Relaxed point defects in AgNO2 (Imm2)

Each is one defect in a periodic cell, named by the atoms that it adds and removes. Nearby atoms may have rearranged, and its site needn't be the most stable one. Unless it was free, the lattice is the bulk crystal's, which may come from another functional.

One Ag vacancy (Ag15N16O32, charge -1), loosely relaxed in r2SCAN+rVV10:
63
Lattice="0 0 -10.2298 6.3186 6.3356 -5.1149 6.3186 -6.3356 -5.1149" pbc="T T T"
O 9.452 -1.042 -17.514
O 9.455 1.08 -17.532
N 7.92 -3.213 -15.654
N 7.916 3.22 -15.65
Ag 9.451 0.009 -15.352
O 7.928 -4.272 -14.98
O 7.871 -2.151 -14.964
O 7.871 2.161 -14.955
O 7.916 4.281 -14.98
N 6.326 0.004 -13.109
N 9.439 0.002 -13.111
Ag 4.76 -3.21 -12.809
Ag 7.855 -3.215 -12.801
Ag 4.74 3.216 -12.793
Ag 7.844 3.223 -12.795
O 3.194 -1.072 -12.435
O 6.322 -1.054 -12.418
O 9.446 -1.06 -12.427
O 3.193 1.049 -12.423
O 6.316 1.067 -12.428
O 9.455 1.061 -12.423
O 6.323 -5.282 -12.327
O 6.332 5.29 -12.298
N 4.728 -3.152 -10.55
N 7.924 -3.141 -10.546
N 4.722 3.138 -10.544
N 7.929 3.128 -10.542
Ag 3.009 -0.004 -10.239
Ag 6.301 -0.006 -10.237
Ag 9.635 -0.004 -10.239
Ag 6.312 6.314 -10.129
O 4.688 -4.212 -9.862
O 7.958 -4.199 -9.852
O 4.761 -2.092 -9.866
O 7.877 -2.081 -9.864
O 4.771 2.079 -9.862
O 7.866 2.066 -9.867
O 4.678 4.195 -9.849
O 7.961 4.184 -9.842
N 3.204 0.002 -7.98
N 6.328 -0.003 -7.976
N 9.455 0.014 -7.98
N 6.322 -6.327 -7.919
N 0.019 -0.002 -7.915
Ag 4.736 -3.219 -7.675
Ag 7.87 -3.228 -7.671
Ag 4.747 3.231 -7.662
Ag 7.844 3.229 -7.668
O 6.318 -5.256 -7.255
O 3.19 -1.06 -7.295
O 6.322 -1.064 -7.29
O 3.193 1.065 -7.297
O 6.327 1.053 -7.282
O 6.314 5.285 -7.236
N 4.735 -3.211 -5.426
N 4.73 3.204 -5.413
Ag 3.144 -0.003 -5.131
Ag 6.31 -0.007 -5.112
O 4.722 -4.269 -4.753
O 4.773 -2.15 -4.732
O 4.766 2.134 -4.735
O 4.71 4.257 -4.729
N 3.208 -0.008 -2.885

One N vacancy (Ag16N15O32, charge -3), loosely relaxed in r2SCAN+rVV10:
63
Lattice="0 0 -10.2298 6.3186 6.3356 -5.1149 6.3186 -6.3356 -5.1149" pbc="T T T"
O 9.377 -1.043 -17.57
O 9.382 1.082 -17.564
N 7.848 -3.196 -15.687
N 7.783 3.368 -15.649
Ag 9.692 0.009 -15.422
O 7.836 4.504 -15.092
O 7.985 -4.276 -15.034
O 7.786 -2.158 -14.982
O 7.85 2.378 -14.858
Ag 6.36 6.115 -13.866
N 9.385 0.026 -13.186
N 6.3 -0.023 -13.106
Ag 4.888 -3.393 -12.757
Ag 7.826 -3.375 -12.762
Ag 4.823 3.32 -12.69
Ag 7.805 3.28 -12.709
O 3.272 -1.074 -12.482
O 6.322 -1.102 -12.463
O 9.354 -1.027 -12.49
O 3.234 1.055 -12.478
O 9.377 1.099 -12.516
O 6.294 1.02 -12.391
O 6.359 -4.985 -12.313
O 6.338 4.787 -12.045
Ag 6.347 -6.27 -10.547
N 4.482 -3.108 -10.53
N 8.193 -3.118 -10.545
N 8.25 3.116 -10.457
N 4.444 3.083 -10.441
Ag 3.136 0.034 -10.289
Ag 9.33 0.027 -10.309
Ag 6.266 -0.023 -10.235
O 4.762 -2.057 -9.861
O 7.877 -2.072 -9.881
O 4.525 -4.164 -9.821
O 8.153 -4.177 -9.84
O 4.807 2.053 -9.782
O 7.853 2.08 -9.819
O 4.387 4.128 -9.729
O 8.246 4.161 -9.742
N 3.314 -0.032 -8.007
N 9.337 0.021 -8.022
N 6.358 -0.022 -7.908
Ag 4.806 -3.254 -7.69
Ag 7.855 -3.254 -7.704
O 6.356 -5.279 -7.581
Ag 4.73 3.228 -7.608
Ag 7.753 3.217 -7.646
O 6.301 5.268 -7.638
O 3.271 -1.107 -7.35
O 6.289 -1.092 -7.251
O 3.302 1.015 -7.292
O 6.296 1.028 -7.195
N 4.852 -3.372 -5.454
N 4.851 3.422 -5.4
Ag 3.009 -0.002 -5.167
Ag 6.062 0.056 -5.072
O 4.773 -4.498 -4.898
O 4.772 4.561 -4.86
O 4.84 -2.378 -4.665
O 4.777 2.437 -4.592
N 0.018 0.009 -3.178
N 3.272 -0.013 -2.931

One interstitial O atom (Ag16N16O33, charge -2), loosely relaxed in r2SCAN+rVV10:
65
Lattice="0 0 -10.2298 6.3186 6.3356 -5.1149 6.3186 -6.3356 -5.1149" pbc="T T T"
N 12.521 0.037 -18.199
O 9.5 -1.673 -17.787
O 9.663 2.545 -16.33
N 7.826 -3.161 -15.728
N 7.432 3.351 -15.415
Ag 6.584 0.031 -15.295
Ag 12.374 0.085 -15.337
O 7.82 -2.101 -15.055
Ag 9.565 0.885 -15.11
O 7.837 -4.215 -15.021
O 7.83 4.382 -14.798
O 7.404 2.319 -14.656
N 9.479 -0.051 -13.194
N 6.313 -0.031 -13.034
Ag 7.738 -3.177 -12.876
Ag 5.084 3.128 -12.923
Ag 4.662 -3.207 -12.772
O 9.509 -1.23 -12.797
Ag 8.085 3.181 -12.634
O 3.2 -0.898 -12.463
O 3.19 1.23 -12.526
O 6.221 -5.222 -12.418
O 6.398 -1.101 -12.373
O 6.167 5.331 -12.369
O 9.359 0.842 -12.269
O 6.311 1.016 -12.318
N 8.04 -3.351 -10.672
N 4.754 3.105 -10.62
N 7.904 3.364 -10.436
N 5.218 -2.861 -10.275
Ag 3.215 -0.059 -10.311
Ag 9.368 -0.149 -10.266
Ag 0.142 0.034 -10.212
Ag 6.436 0.08 -10.162
O 8.028 -4.457 -10.082
O 7.896 -2.34 -9.913
O 4.707 2.037 -9.936
O 4.885 4.147 -9.923
O 7.981 4.459 -9.84
O 7.772 2.342 -9.683
O 4.78 -1.842 -9.634
O 5.388 -3.869 -9.507
N 9.303 -0.555 -8.105
N 3.022 0.104 -8.036
N 6.339 6.261 -7.971
N 6.238 0.057 -7.901
Ag 7.687 -3.344 -7.794
Ag 4.981 3.155 -7.779
Ag 4.677 -3.012 -7.526
O 3.187 1.21 -7.478
Ag 8.069 2.973 -7.517
O 8.913 0.369 -7.357
O 3.146 -0.904 -7.253
O 6.369 5.177 -7.34
O 6.344 -5.377 -7.223
O 6.355 -1.003 -7.228
O 6.186 1.107 -7.197
N 4.584 3.241 -5.564
N 4.644 -3.26 -5.389
Ag 3.577 0.002 -5.182
O 4.762 4.335 -4.96
O 4.629 -4.387 -4.837
O 4.644 2.217 -4.815
O 4.808 -2.273 -4.599
N 3.222 0.148 -2.945

One interstitial Ag atom (Ag17N16O32, charge +1), relaxed in r2SCAN+rVV10:
65
Lattice="0 0 -10.2298 6.3186 6.3356 -5.1149 6.3186 -6.3356 -5.1149" pbc="T T T"
N 12.472 0.113 -18.249
O 9.49 -1.111 -17.343
O 9.464 1.019 -17.332
N 7.787 3.303 -15.769
N 7.859 -3.345 -15.651
Ag 6.398 0.012 -15.371
Ag 12.53 0 -15.366
O 7.863 2.189 -15.19
Ag 9.437 -0.463 -15.141
O 7.823 -4.427 -15.012
O 7.842 4.316 -15.007
O 7.743 -2.306 -14.929
Ag 9.489 1.967 -13.564
N 6.466 0.087 -13.142
N 12.52 0.082 -13.137
Ag 4.63 -3.03 -12.909
N 9.481 -0.704 -12.896
Ag 7.592 -3.289 -12.769
Ag 4.657 3.08 -12.77
Ag 7.583 3.671 -12.811
O 6.143 -5.16 -12.469
O 6.516 1.161 -12.489
O 9.472 -1.814 -12.357
O 3.167 -1.06 -12.377
O 6.375 -0.957 -12.429
O 3.17 1.054 -12.41
O 6.134 5.403 -12.401
O 9.482 0.302 -12.075
N 4.871 -3.055 -10.661
N 7.916 3.272 -10.646
N 7.827 -3.276 -10.483
N 4.797 3.019 -10.543
Ag 6.43 0.045 -10.281
Ag 12.437 0.045 -10.276
Ag 3.157 -0.023 -10.229
O 4.758 -4.174 -10.099
O 7.969 2.192 -10.013
O 4.812 -2.047 -9.892
Ag 9.437 -0.181 -9.948
O 4.812 1.943 -9.89
O 7.912 4.319 -9.927
O 7.859 -4.342 -9.81
O 7.87 -2.226 -9.775
O 4.89 4.063 -9.83
N 3.182 0.146 -8.007
N 6.511 0.121 -8.024
N 9.49 -0.026 -7.782
Ag 7.975 3.304 -7.794
Ag 5.065 -2.652 -7.692
Ag 5.006 3.041 -7.665
Ag 7.981 -3.254 -7.643
O 6.117 -5.18 -7.371
O 3.151 1.224 -7.365
O 6.494 1.184 -7.36
O 3.171 -0.903 -7.281
O 6.53 -0.925 -7.29
O 6.26 5.373 -7.307
N 4.747 -3.037 -5.524
N 4.823 3.043 -5.38
Ag 3.117 0.047 -5.13
O 4.669 -4.114 -4.883
O 4.738 -1.986 -4.814
O 4.772 1.975 -4.711
O 4.779 4.093 -4.672
N 3.169 -0.007 -2.86

One interstitial N atom (Ag16N17O32, charge +3), loosely relaxed in r2SCAN+rVV10:
65
Lattice="0 0 -10.2298 6.3186 6.3356 -5.1149 6.3186 -6.3356 -5.1149" pbc="T T T"
O 9.553 -1.122 -17.611
O 9.299 0.987 -17.55
N 8.006 -3.211 -15.723
N 7.893 3.075 -15.554
Ag 9.111 -0.113 -15.504
O 7.899 -4.289 -15.111
O 7.966 -2.182 -14.95
O 7.877 1.991 -14.942
O 7.791 4.122 -14.831
N 9.818 -0.516 -13.638
N 6.363 -6.18 -13.067
N 6.376 0.049 -13.079
N 12.529 0.106 -13.038
Ag 7.695 -3.079 -12.863
O 9.608 -1.342 -12.852
N 9.349 2.323 -12.864
Ag 4.723 3.069 -12.889
Ag 4.622 -3.056 -12.727
Ag 7.702 3.649 -12.62
O 6.279 -5.086 -12.472
O 6.288 -1.001 -12.365
O 3.182 1.146 -12.392
O 6.349 1.118 -12.428
O 3.123 -0.969 -12.286
O 9.276 1.317 -12.261
O 6.423 5.49 -12.268
N 7.93 -3.028 -10.651
N 4.839 3.224 -10.649
N 4.604 -3.403 -10.513
N 7.865 3.154 -10.478
Ag 9.79 -0.144 -10.272
Ag 0.109 -0.026 -10.192
Ag 6.188 -0.019 -10.218
O 8.064 -1.923 -10.064
Ag 3.232 -0.066 -10.148
O 4.788 4.351 -10.117
O 7.99 2.007 -10.038
O 4.539 -4.51 -9.947
O 7.799 -4.028 -9.885
O 4.812 -2.392 -9.762
O 4.929 2.243 -9.833
O 7.781 4.105 -9.645
N 6.326 -0.056 -7.975
N 9.54 -0.033 -8.022
N 3.187 0.162 -7.938
Ag 7.983 -3.133 -7.768
Ag 5.006 3.003 -7.72
Ag 4.866 -2.882 -7.573
Ag 7.988 3.272 -7.548
O 3.103 1.272 -7.382
O 6.228 -5.157 -7.273
O 6.365 -1.127 -7.278
O 6.326 0.984 -7.276
O 6.25 5.388 -7.219
O 3.199 -0.843 -7.141
N 4.749 3.139 -5.528
N 4.724 -3.147 -5.378
Ag 6.167 -0.046 -5.088
Ag 3.062 0.009 -5.017
Ag 0.089 0.066 -5.023
O 4.765 2.072 -4.863
O 4.594 -4.235 -4.786
O 4.737 4.188 -4.822
O 4.779 -2.121 -4.636
N 3.117 0.069 -2.795

One interstitial N atom (Ag16N17O32, charge +2, atomic moments summing to 0.7 μB), loosely relaxed in r2SCAN+rVV10:
65
Lattice="0 0 -10.2298 6.3186 6.3356 -5.1149 6.3186 -6.3356 -5.1149" pbc="T T T"
O 9.526 -1.102 -17.618
O 9.363 1.002 -17.553
N 7.992 -3.195 -15.715
N 7.923 3.107 -15.589
Ag 9.096 -0.052 -15.481
O 7.896 -4.27 -15.084
O 7.953 -2.155 -14.975
O 7.878 2.039 -14.938
O 7.825 4.173 -14.902
N 9.691 -0.423 -13.521
N 6.33 -6.218 -13.083
N 6.418 0.054 -13.086
N 12.525 0.054 -13.056
Ag 7.712 -3.147 -12.864
Ag 4.7 3.075 -12.879
O 9.513 -1.305 -12.77
Ag 4.621 -3.084 -12.725
N 9.447 2.394 -12.715
Ag 7.609 3.542 -12.696
O 6.284 -5.135 -12.455
O 6.344 -1.005 -12.391
O 3.171 1.109 -12.408
O 6.379 1.117 -12.417
O 3.146 -1.007 -12.335
O 6.344 5.426 -12.323
O 9.404 1.313 -12.237
N 7.913 -3.082 -10.636
N 4.763 3.169 -10.631
N 4.665 -3.338 -10.505
N 7.812 3.19 -10.47
Ag 9.694 -0.108 -10.32
Ag 0.089 -0.01 -10.204
Ag 3.221 -0.031 -10.182
Ag 6.218 -0.01 -10.221
O 8.037 -1.991 -10.017
O 4.75 4.261 -10.021
O 4.589 -4.433 -9.913
O 7.797 -4.1 -9.89
O 4.828 2.145 -9.875
O 7.946 2.07 -9.942
O 4.883 -2.318 -9.77
O 7.795 4.195 -9.694
N 6.38 -0.001 -7.972
N 9.547 -0.022 -8.04
N 3.186 0.092 -7.959
Ag 7.997 -3.165 -7.755
Ag 4.938 3.045 -7.74
Ag 5.021 -2.903 -7.594
Ag 7.96 3.233 -7.592
O 6.256 -5.222 -7.261
O 6.416 -1.055 -7.255
O 6.328 1.053 -7.288
O 3.1 1.173 -7.333
O 6.232 5.328 -7.253
O 3.198 -0.949 -7.226
N 4.729 3.149 -5.513
N 4.825 -3.11 -5.358
Ag 0.03 0.031 -5.062
Ag 3.034 0.017 -5.076
Ag 6.144 0.012 -5.094
O 4.673 -4.194 -4.756
O 4.746 2.09 -4.827
O 4.721 4.21 -4.823
O 4.827 -2.073 -4.633
N 3.132 0.035 -2.831

O in place of one Ag atom (Ag15N16O33, charge +1), loosely relaxed in r2SCAN+rVV10:
64
Lattice="0 0 -10.2298 6.3186 6.3356 -5.1149 6.3186 -6.3356 -5.1149" pbc="T T T"
N 12.356 -0.09 -18.308
O 9.405 -0.77 -17.605
N 8 -3.094 -15.73
N 7.907 3.066 -15.607
Ag 6.438 -0.08 -15.338
Ag 9.417 -0.002 -15.307
O 7.883 -4.168 -15.108
O 8.035 -2.051 -14.988
O 7.921 1.996 -14.916
O 7.906 4.114 -14.927
N 6.33 0.008 -13.046
Ag 7.89 -3.187 -12.865
Ag 4.933 -3.086 -12.768
N 9.523 -0.035 -12.764
Ag 7.779 3.114 -12.756
O 6.291 -5.373 -12.555
Ag 4.619 2.963 -12.596
O 6.208 5.173 -12.555
O 3.088 -1.206 -12.475
O 6.246 1.073 -12.362
O 9.504 -1.171 -12.256
O 6.263 -1.038 -12.348
O 3.005 0.913 -12.341
O 9.929 0.904 -12.017
N 7.805 -3.081 -10.593
N 4.671 -3.303 -10.534
N 7.854 3.007 -10.525
N 4.714 3.351 -10.397
Ag 2.927 -0.019 -10.225
Ag 6.052 0.002 -10.19
O 7.883 -1.999 -9.977
Ag 10.863 -0.048 -10.006
O 7.869 1.905 -9.963
O 4.554 -4.394 -9.917
O 7.87 -4.115 -9.851
O 4.675 -2.279 -9.792
O 4.759 4.47 -9.825
O 7.724 4.021 -9.741
O 4.731 2.349 -9.622
N 6.218 -6.013 -8.323
N 9.577 0.208 -8.151
N 6.235 -0.084 -7.981
N 3.046 0.026 -7.999
O 6.311 -5.022 -7.719
Ag 8.07 -2.973 -7.746
O 9.466 1.361 -7.711
Ag 4.43 -3.125 -7.646
Ag 7.7 3.123 -7.62
Ag 4.745 3.155 -7.492
O 6.263 -1.177 -7.357
O 3.009 -1.023 -7.295
O 3.073 1.095 -7.33
O 6.318 0.946 -7.246
O 6.263 5.36 -7.12
O 6.324 5.991 -5.969
N 4.751 -3.009 -5.418
Ag 0.44 -0.139 -5.311
N 4.696 3.026 -5.258
Ag 3.216 0.03 -5.125
O 4.7 -1.916 -4.789
O 4.982 -4.008 -4.687
O 4.76 1.893 -4.716
O 4.556 3.976 -4.44
N 3.027 -0.117 -2.861

O in place of one Ag atom (Ag15N16O33, charge -1), loosely relaxed in r2SCAN+rVV10:
64
Lattice="0 0 -10.2298 6.3186 6.3356 -5.1149 6.3186 -6.3356 -5.1149" pbc="T T T"
O 9.513 -1.055 -17.563
O 9.515 1.065 -17.561
N 7.952 -3.095 -15.682
N 7.958 3.111 -15.683
Ag 9.536 0.006 -15.39
O 7.988 -4.139 -14.979
O 7.869 -2.019 -15.026
O 7.867 2.038 -15.018
O 8.009 4.155 -14.986
N 6.33 0.004 -13.145
N 9.461 -0.005 -13.133
N 6.34 6.308 -12.879
Ag 4.755 -3.181 -12.815
Ag 7.853 -3.179 -12.822
Ag 4.716 3.161 -12.824
Ag 7.876 3.162 -12.824
O 3.154 -1.075 -12.45
O 6.324 -1.054 -12.455
O 9.495 -1.068 -12.453
O 6.318 1.065 -12.458
O 3.137 1.047 -12.431
O 9.496 1.055 -12.446
O 6.332 -5.287 -12.167
O 6.323 5.212 -12.214
N 4.744 -3.106 -10.56
N 7.922 -3.1 -10.563
N 4.737 3.125 -10.563
N 7.923 3.122 -10.563
Ag 2.798 0.01 -10.264
Ag 6.298 0.014 -10.29
Ag 9.811 0.01 -10.274
Ag 6.302 -6.312 -10.067
O 4.77 -2.037 -9.902
O 7.887 -2.029 -9.91
O 4.76 2.057 -9.898
O 7.889 2.053 -9.902
O 4.706 4.176 -9.854
O 7.936 4.172 -9.85
O 4.7 -4.158 -9.848
O 7.939 -4.149 -9.844
O 0.054 0.005 -8.991
N 3.163 0.004 -8.016
N 6.337 0 -8.035
N 9.503 0.005 -8.022
Ag 4.75 -3.201 -7.705
Ag 7.846 -3.208 -7.701
Ag 4.752 3.196 -7.705
Ag 7.846 3.201 -7.706
O 3.136 -1.056 -7.328
O 6.318 -1.06 -7.348
O 3.139 1.065 -7.327
O 6.32 1.06 -7.345
O 6.321 -5.275 -7.192
O 6.329 5.258 -7.205
N 4.712 -3.121 -5.451
N 4.711 3.134 -5.449
Ag 3.06 0.008 -5.151
Ag 6.261 0.009 -5.183
O 4.684 -4.169 -4.758
O 4.765 -2.051 -4.778
O 4.756 2.065 -4.769
O 4.672 4.185 -4.766
N 3.192 -0.01 -2.895
N 0.008 -0.005 -2.75

O in place of one N atom (Ag16N15O33, charge +1), loosely relaxed in r2SCAN+rVV10:
64
Lattice="0 0 -10.2298 6.3186 6.3356 -5.1149 6.3186 -6.3356 -5.1149" pbc="T T T"
O 9.417 -1.101 -17.533
O 9.398 1.019 -17.498
N 7.813 -3.166 -15.643
N 7.847 3.188 -15.57
Ag 9.488 -0.056 -15.34
Ag 6.319 0.067 -15.285
O 7.865 -2.099 -14.994
O 7.903 -4.215 -14.921
O 7.886 2.125 -14.907
O 7.754 4.237 -14.854
O 6.123 -6.025 -13.176
N 6.265 -0.114 -13.067
N 9.373 -0.025 -13.094
Ag 8.054 -3.313 -12.777
Ag 4.527 -3.185 -12.704
Ag 4.751 3.262 -12.735
Ag 7.728 3.291 -12.703
O 6.247 -4.823 -12.585
O 6.286 -1.206 -12.45
O 9.304 -1.075 -12.385
O 9.423 1.041 -12.429
O 3.121 1.061 -12.4
O 3.281 -1.048 -12.298
O 6.268 0.916 -12.327
O 6.237 5.601 -12.288
N 4.681 -3.294 -10.518
N 7.906 -3.212 -10.544
N 4.725 3.231 -10.499
N 7.852 3.192 -10.484
Ag 0.457 0.029 -10.382
Ag 3.37 0.021 -10.165
Ag 6.353 -0.019 -10.184
Ag 9.379 -0.012 -10.225
O 4.729 -4.375 -9.892
O 7.911 -4.28 -9.868
O 7.891 -2.161 -9.856
O 4.653 -2.25 -9.805
O 7.864 2.123 -9.817
O 4.704 2.181 -9.789
O 7.873 4.243 -9.78
O 4.761 4.304 -9.844
N 6.289 -6.283 -8.094
N 9.409 -0.03 -7.973
N 3.139 -0.044 -7.914
N 6.273 -0.05 -7.921
Ag 7.888 -3.206 -7.676
Ag 4.648 -3.207 -7.648
Ag 4.767 3.206 -7.638
Ag 7.816 3.156 -7.614
O 6.326 -5.211 -7.437
O 6.416 5.34 -7.398
O 3.152 -1.125 -7.265
O 6.256 -1.121 -7.268
O 3.209 0.995 -7.193
O 6.274 1.003 -7.21
N 4.746 -3.405 -5.412
N 4.773 3.401 -5.398
Ag 0.284 0.036 -5.167
Ag 3.367 -0.078 -5.055
O 4.801 -4.538 -4.892
O 4.85 4.508 -4.813
O 4.578 -2.439 -4.595
O 4.718 2.39 -4.629
N 3.2 -0.018 -2.808

O in place of one N atom (Ag16N15O33, charge -1), loosely relaxed in r2SCAN+rVV10:
64
Lattice="0 0 -10.2298 6.3186 6.3356 -5.1149 6.3186 -6.3356 -5.1149" pbc="T T T"
O 12.453 -0.002 -18.277
O 9.462 -1.041 -17.487
O 9.473 1.077 -17.502
N 7.876 -3.144 -15.63
N 7.874 3.148 -15.627
Ag 12.612 0.001 -15.464
Ag 9.582 0.005 -15.337
O 7.877 -4.229 -14.97
O 7.87 4.234 -14.97
O 7.883 -2.103 -14.925
O 7.872 2.11 -14.918
N 6.289 0.002 -13.055
N 9.443 0.005 -13.092
Ag 4.838 -3.365 -12.751
Ag 7.789 -3.298 -12.755
Ag 4.788 3.368 -12.752
Ag 7.752 3.303 -12.747
O 3.189 -1.084 -12.431
O 6.308 -1.058 -12.372
O 9.424 -1.056 -12.407
O 3.179 1.041 -12.413
O 6.295 1.065 -12.375
O 9.412 1.069 -12.412
O 6.299 -5.198 -12.28
O 6.272 5.191 -12.279
N 4.664 -3.1 -10.478
N 7.954 -3.142 -10.494
N 4.665 3.101 -10.478
N 7.957 3.142 -10.488
Ag 3.159 -0.008 -10.241
Ag 6.339 0.001 -10.198
Ag 9.42 0.003 -10.225
O 7.976 -4.188 -9.788
O 4.658 -4.137 -9.755
O 7.879 -2.076 -9.814
O 4.728 -2.023 -9.817
O 4.726 2.023 -9.82
O 7.873 2.075 -9.811
O 4.666 4.138 -9.755
O 7.965 4.189 -9.783
N 6.32 -6.326 -8.135
N 3.125 -0.005 -7.969
N 9.471 0.014 -7.961
N 6.322 -0.007 -7.904
Ag 7.934 -3.164 -7.638
Ag 4.682 -3.144 -7.631
Ag 4.702 3.144 -7.632
Ag 7.902 3.16 -7.636
O 6.346 -5.263 -7.453
O 6.346 5.284 -7.446
O 3.13 -1.065 -7.279
O 3.147 1.054 -7.277
O 6.282 -1.068 -7.22
O 6.284 1.05 -7.212
N 4.77 -3.276 -5.407
N 4.774 3.277 -5.407
Ag 3.084 -0.004 -5.122
Ag 6.159 -0.003 -5.053
O 4.79 -4.398 -4.833
O 4.787 4.399 -4.834
O 4.728 -2.28 -4.623
O 4.712 2.281 -4.625
N 3.196 -0.017 -2.875
Ag 0.191 0.006 -0.176

Ag in place of one O atom (Ag17N16O31, charge +1, atomic moments summing to 1.6 μB), loosely relaxed in r2SCAN+rVV10:
64
Lattice="0 0 -10.2298 6.3186 6.3356 -5.1149 6.3186 -6.3356 -5.1149" pbc="T T T"
O 9.475 1.001 -17.582
O 9.378 -1.119 -17.522
N 7.882 3.095 -15.653
N 7.826 -3.164 -15.599
Ag 9.572 -0.112 -15.364
Ag 6.515 0.007 -15.322
O 8.089 2.06 -14.955
O 7.81 4.163 -14.989
O 7.675 -4.216 -14.911
O 7.901 -2.113 -14.906
N 6.418 6.151 -13.164
N 9.525 -0.108 -13.12
N 6.359 0.141 -13.066
Ag 4.633 -2.678 -12.843
Ag 8.15 3.134 -12.793
Ag 4.766 3.224 -12.787
Ag 7.725 -3.238 -12.74
O 9.39 -1.17 -12.454
O 6.332 1.236 -12.462
O 6.521 5.099 -12.456
O 3.033 -0.922 -12.411
O 9.595 0.941 -12.418
O 3.162 1.192 -12.4
O 6.254 -0.878 -12.306
Ag 5.586 -5.105 -11.872
N 4.573 -2.859 -10.559
N 7.73 -3.254 -10.525
N 7.977 2.958 -10.519
N 4.753 3.24 -10.544
Ag 9.387 -0.111 -10.26
Ag 12.519 -0.063 -10.222
Ag 2.908 0.109 -10.215
Ag 6.074 0.084 -10.188
O 4.885 -4.01 -10.07
O 7.711 -2.189 -9.862
O 7.839 1.874 -9.91
O 4.937 4.311 -9.901
O 7.826 -4.308 -9.834
O 4.599 2.217 -9.812
O 4.448 -1.967 -9.706
O 8.118 3.964 -9.74
N 9.316 -0.076 -8.003
N 6.348 6.296 -7.967
N 6.181 -0.018 -7.941
N 3.033 0.067 -7.946
Ag 4.851 -3.295 -7.703
Ag 4.76 3.17 -7.666
Ag 7.886 -3.184 -7.65
Ag 7.885 3.033 -7.646
O 6.334 -5.323 -7.264
O 6.248 -1.085 -7.277
O 3.064 1.147 -7.285
O 6.265 5.228 -7.299
O 3.153 -0.974 -7.243
O 6.278 1.033 -7.241
N 4.724 -3.238 -5.424
N 4.704 3.198 -5.415
Ag 3.439 0.088 -5.12
Ag 0.61 -0.42 -5.028
O 4.801 -2.113 -4.846
O 4.657 -4.225 -4.65
O 4.798 2.146 -4.721
O 4.633 4.256 -4.724
N 3.158 0.141 -2.864

Ag in place of one O atom (Ag17N16O31, charge +3), loosely relaxed in r2SCAN+rVV10:
64
Lattice="0 0 -10.2298 6.3186 6.3356 -5.1149 6.3186 -6.3356 -5.1149" pbc="T T T"
O 9.293 -1.326 -17.587
O 9.482 0.796 -17.491
N 7.89 3.147 -15.661
N 7.765 -3.231 -15.563
Ag 9.398 -0.064 -15.32
Ag 6.356 0.026 -15.263
O 7.87 4.233 -15.024
O 7.865 -2.158 -14.933
O 8.037 2.122 -14.935
O 7.638 -4.259 -14.804
N 6.509 6.012 -13.321
N 9.457 -0.148 -13.103
N 6.31 0.109 -13.025
Ag 4.764 3.209 -12.858
Ag 8.149 3.049 -12.766
O 6.468 4.948 -12.799
Ag 7.78 -3.218 -12.719
Ag 4.368 -2.522 -12.629
Ag 5.526 -4.942 -12.488
O 9.378 -1.227 -12.465
O 9.471 0.892 -12.364
O 6.322 1.197 -12.397
O 3.186 1.454 -12.416
O 6.264 -0.924 -12.288
O 3.095 -0.652 -12.196
N 4.884 3.439 -10.673
N 7.716 -3.193 -10.533
N 4.627 -3.102 -10.504
N 7.968 3.213 -10.54
Ag 0.26 -0.063 -10.277
O 4.852 -4.313 -10.194
Ag 9.289 -0.114 -10.233
Ag 3.295 0.08 -10.055
Ag 6.261 0.103 -10.132
O 4.995 4.563 -10.131
O 7.739 -2.137 -9.871
O 4.672 2.456 -9.898
O 7.956 4.28 -9.88
O 7.677 -4.253 -9.82
O 7.999 2.154 -9.842
O 4.516 -2.292 -9.555
N 9.353 -0.255 -7.994
N 6.318 6.177 -7.996
N 6.213 -0.021 -7.897
N 3.099 0.069 -7.86
Ag 7.861 2.946 -7.66
Ag 4.698 3.174 -7.742
Ag 4.748 -3.514 -7.587
Ag 7.612 -3.199 -7.64
O 6.361 5.075 -7.421
O 6.384 -5.498 -7.185
O 6.226 -1.077 -7.215
O 3.177 -0.974 -7.159
O 6.232 1.048 -7.218
O 3.103 1.153 -7.212
N 4.798 3.356 -5.498
N 4.745 -3.516 -5.262
Ag 0.421 0.016 -5.169
Ag 3.408 0.082 -5.007
O 4.864 4.446 -4.868
O 4.705 2.336 -4.756
O 4.824 -4.598 -4.617
O 4.67 -2.446 -4.602
N 3.183 0.347 -2.766

Ag in place of one O atom (Ag17N16O31, charge +2, atomic moments summing to 0.8 μB), loosely relaxed in r2SCAN+rVV10:
64
Lattice="0 0 -10.2298 6.3186 6.3356 -5.1149 6.3186 -6.3356 -5.1149" pbc="T T T"
O 9.48 1.044 -17.68
O 9.283 -1.066 -17.542
N 7.924 3.182 -15.71
N 7.81 -3.212 -15.513
Ag 9.474 -0.071 -15.402
Ag 6.52 0.053 -15.286
O 7.852 4.265 -15.091
O 8.145 2.164 -14.974
O 7.665 -4.262 -14.806
O 7.886 -2.154 -14.846
N 9.493 -0.118 -13.158
N 6.366 5.903 -13.175
N 6.35 0.228 -13.049
Ag 4.508 3.11 -12.823
Ag 8.276 3.084 -12.83
O 6.359 4.757 -12.814
Ag 7.737 -3.371 -12.672
Ag 4.824 -2.697 -12.719
O 9.41 -1.192 -12.514
O 3.064 -1.029 -12.46
O 6.338 1.353 -12.509
O 9.523 0.925 -12.43
O 3.165 1.084 -12.372
O 6.247 -0.754 -12.238
Ag 5.518 -5.343 -11.896
N 7.924 3.09 -10.576
N 4.77 3.384 -10.627
N 7.763 -3.195 -10.477
N 4.688 -2.999 -10.529
Ag 9.303 -0.086 -10.313
Ag 12.437 0.006 -10.174
Ag 3.047 0.073 -10.229
O 4.963 -4.167 -10.063
Ag 6.075 0.158 -10.149
O 4.99 4.496 -10.095
O 7.738 -2.091 -9.901
O 7.863 2.005 -9.947
O 4.623 2.407 -9.826
O 7.972 4.107 -9.811
O 7.846 -4.199 -9.691
O 4.514 -2.126 -9.663
N 9.288 -0.051 -8.062
N 3.03 0.003 -7.972
N 6.196 -0.025 -7.906
N 6.294 6.305 -7.874
Ag 7.858 3.059 -7.703
Ag 4.787 3.198 -7.712
Ag 4.88 -3.356 -7.632
Ag 7.819 -3.183 -7.575
O 3.116 -1.044 -7.273
O 3.126 1.078 -7.313
O 6.223 -1.095 -7.243
O 6.304 1.024 -7.205
O 6.233 5.23 -7.235
O 6.269 -5.328 -7.129
N 4.708 3.225 -5.45
N 4.699 -3.278 -5.314
Ag 3.602 0.01 -5.153
Ag 0.859 -0.089 -4.887
O 4.696 2.169 -4.754
O 4.613 4.281 -4.767
O 4.787 -2.169 -4.704
O 4.72 -4.286 -4.563
N 3.144 0.048 -2.878
